Relaxed structures: P63/mmc Zr3Al3C5(0001) on P-6m2 WC(10-10)

5 cells of Zr3Al3C5(0001) on 6 of WC(10-10), with [1-100] along [1-210]; the film is strained by +1.7% and +0.3% in the plane and −0.4% along its normal. The learned potential PET-MAD placed the film on the substrate, for up to three pairs of terminations. DFT then relaxed up to 6 Å on each side of the interface, with the rest of the substrate held and the rest of the film rigid, and the same atoms of each slab alone.

The interface (15 Al, 55 C, 30 W and 15 Zr atoms), relaxed in r2SCAN+rVV10:
115
Lattice="0 5.8098 0 -8.4986 -2.9049 0 0 0 38.4" pbc="T T F"
W -5.668 0 6.806
W -2.835 0 6.806
W -0.002 0 6.806
W -5.668 2.905 6.806
W -2.835 2.904 6.806
W -0.002 2.904 6.806
C -7.086 -1.453 7.532
C -4.253 -1.453 7.532
C -7.086 1.452 7.532
C -4.253 1.452 7.532
C -1.42 1.452 7.532
C -1.42 4.357 7.532
W -5.667 -1.452 9.237
W -5.667 1.452 9.237
W -2.834 1.453 9.237
W -0.002 1.452 9.237
W -2.834 4.357 9.237
W -0.002 4.357 9.237
C -7.087 0 10.093
C -4.254 0 10.093
C -1.421 0 10.093
C -7.087 2.905 10.093
C -4.254 2.905 10.093
C -1.421 2.905 10.093
W -5.666 0 11.767
W -2.833 0 11.767
W 0 0 11.767
W -5.666 2.905 11.767
W -2.833 2.905 11.767
W 0 2.905 11.767
C -7.082 -1.452 12.605
C -4.249 -1.452 12.605
C -7.082 1.453 12.605
C -4.249 1.453 12.605
C -1.416 1.453 12.605
C -1.416 4.357 12.605
W -5.665 -1.453 14.288
W -5.665 1.451 14.284
W -2.834 1.451 14.288
W 0 1.451 14.284
W -2.834 4.357 14.285
W 0 4.356 14.278
C -7.08 -0.001 15.118
C -4.249 0.003 15.13
C -1.419 0 15.12
C -7.081 2.905 15.119
C -4.25 2.908 15.13
C -1.42 2.904 15.119
W -5.659 0.013 16.798
W -2.818 0.008 16.801
W -5.681 2.913 16.798
W -2.841 2.917 16.798
W 0 2.916 16.786
W 0.001 5.806 16.784
C -7.124 -1.458 17.523
C -4.304 -1.448 17.55
C -7.063 1.447 17.542
C -1.371 1.447 17.527
C -1.439 4.352 17.543
C -4.197 1.457 17.55
Al -0.024 1.505 19.373
Al -5.051 -1.376 19.48
Al -6.843 1.538 19.519
Al -3.486 1.53 19.486
Al -1.69 4.442 19.518
C -6.791 -0.385 20.345
C -3.387 -0.375 20.341
C -5.149 2.531 20.341
C -1.748 2.521 20.346
C -0.018 5.436 20.324
Zr -6.819 -2.298 21.752
Zr -5.124 0.595 21.773
Zr -1.716 0.607 21.753
Zr -3.411 3.5 21.772
Zr -0.018 3.488 21.761
C -5.116 -1.341 23.086
C -6.823 1.558 23.082
C -3.423 1.563 23.086
C -0.02 1.564 23.077
C -1.715 4.463 23.083
Zr -6.819 -0.375 24.435
Zr -3.417 -0.375 24.432
Zr -5.122 2.53 24.432
Zr -1.72 2.53 24.435
Zr -0.02 5.432 24.427
C -6.82 -2.307 25.832
C -5.121 0.598 25.832
C -1.721 0.598 25.832
C -3.421 3.503 25.832
C -0.021 3.503 25.832
Zr -5.12 -1.343 27.077
Zr -6.82 1.562 27.077
Zr -3.421 1.562 27.077
Zr -0.021 1.562 27.077
Zr -1.721 4.467 27.077
C -6.819 -0.368 28.498
C -3.42 -0.368 28.498
C -5.119 2.537 28.498
C -1.72 2.537 28.498
C -0.02 5.442 28.498
Al -6.818 -2.306 29.371
Al -5.119 0.599 29.371
Al -1.719 0.599 29.371
Al -3.419 3.504 29.371
Al -0.02 3.504 29.371
C -6.824 -2.312 31.337
C -5.124 0.593 31.337
C -1.724 0.593 31.337
C -3.424 3.498 31.337
C -0.025 3.498 31.337
Al -6.824 -0.364 31.525
Al -3.424 -0.364 31.525
Al -5.124 2.541 31.525
Al -1.724 2.541 31.525
Al -0.025 5.446 31.525

The strained slab of P63/mmc Zr3Al3C5(0001) alone (15 Al, 25 C and 15 Zr atoms), relaxed in r2SCAN+rVV10:
55
Lattice="0 5.8098 0 -8.4986 -2.9049 0 0 0 25.6" pbc="T T F"
Al -5.117 -1.355 6.842
Al -6.817 1.55 6.842
Al -3.418 1.55 6.842
Al -0.018 1.55 6.842
Al -1.718 4.455 6.842
C -6.817 -0.392 7.336
C -3.417 -0.392 7.336
C -5.118 2.513 7.336
C -1.718 2.512 7.336
C -0.018 5.418 7.335
Zr -6.815 -2.311 9.071
Zr -5.115 0.594 9.071
Zr -1.716 0.594 9.071
Zr -3.415 3.498 9.071
Zr -0.016 3.498 9.071
C -5.117 -1.35 10.266
C -6.817 1.555 10.266
C -3.417 1.554 10.266
C -0.018 1.555 10.266
C -1.717 4.459 10.266
Zr -6.816 -0.383 11.664
Zr -3.416 -0.383 11.664
Zr -5.116 2.522 11.664
Zr -1.716 2.522 11.664
Zr -0.017 5.427 11.664
C -6.82 -2.317 13.044
C -5.121 0.588 13.044
C -1.721 0.588 13.044
C -3.421 3.493 13.044
C -0.021 3.493 13.044
Zr -5.12 -1.353 14.289
Zr -6.82 1.552 14.289
Zr -3.421 1.552 14.289
Zr -0.021 1.552 14.289
Zr -1.721 4.457 14.289
C -6.819 -0.378 15.71
C -3.42 -0.378 15.71
C -5.119 2.527 15.71
C -1.72 2.526 15.71
C -0.02 5.431 15.71
Al -6.818 -2.316 16.584
Al -5.119 0.589 16.584
Al -1.719 0.589 16.584
Al -3.419 3.494 16.584
Al -0.02 3.494 16.584
C -6.824 -2.322 18.549
C -5.124 0.583 18.549
C -1.724 0.583 18.549
C -3.424 3.488 18.549
C -0.025 3.488 18.549
Al -6.824 -0.375 18.738
Al -3.424 -0.374 18.738
Al -5.124 2.53 18.738
Al -1.724 2.53 18.738
Al -0.025 5.435 18.738
